Relaxed structures: Mn2Ga2Si

Films of Mn2Ga2Si with (0001) faces were cut to different thicknesses. Each has the bulk's composition, and bare surfaces. Indices refer to the conventional cell of the ordered crystal (P-3m1). The in-plane lattice was held at the bulk's, and all atoms relaxed.

The (0001) surface of Mn2Ga2Si (P-3m1), 5.0 Å film, spin-polarized, relaxed in r2SCAN:
5
Lattice="4.0553 0 0 -2.0276 3.512 0 0 0 16.7929" pbc="T T F"
Ga 0 2.341 6.419
Mn 2.028 1.171 7.555
Si 0 0 8.396
Mn 0 2.341 9.237
Ga 2.028 1.171 10.373

The (0001) surface of Mn2Ga2Si (P-3m1), 5.0 Å film, spin-polarized, relaxed in PBEsol:
5
Lattice="3.9962 0 0 -1.9981 3.4608 0 0 0 16.7929" pbc="T T F"
Ga 0 2.307 6.507
Mn 1.998 1.154 7.72
Si 0 0 8.396
Mn 0 2.307 9.073
Ga 1.998 1.154 10.286

The (0001) surface of Mn2Ga2Si (P-3m1), 14.9 Å film, spin-polarized, relaxed in r2SCAN:
15
Lattice="4.0553 0 0 -2.0276 3.512 0 0 0 26.7503" pbc="T T F"
Ga 0 2.341 6.366
Mn 2.028 1.171 7.555
Si 0 0 7.866
Mn 0 2.341 8.93
Ga 2.028 1.171 10.187
Ga 0 2.341 11.454
Mn 2.028 1.171 12.796
Si 0 0 13.375
Mn 0 2.341 13.954
Ga 2.028 1.171 15.296
Ga 0 2.341 16.564
Mn 2.028 1.171 17.82
Si 0 0 18.884
Mn 0 2.341 19.195
Ga 2.028 1.171 20.385

The (0001) surface of Mn2Ga2Si (P-3m1), 14.9 Å film, spin-polarized, relaxed in PBEsol:
15
Lattice="3.9962 0 0 -1.9981 3.4608 0 0 0 26.7503" pbc="T T F"
Ga 0 2.307 6.472
Mn 1.998 1.154 7.775
Si 0 0 7.957
Mn 0 2.307 8.98
Ga 1.998 1.154 10.251
Ga 0 2.307 11.487
Mn 1.998 1.154 12.816
Si 0 0 13.375
Mn 0 2.307 13.935
Ga 1.998 1.154 15.264
Ga 0 2.307 16.5
Mn 1.998 1.154 17.77
Si 0 0 18.794
Mn 0 2.307 18.975
Ga 1.998 1.154 20.279
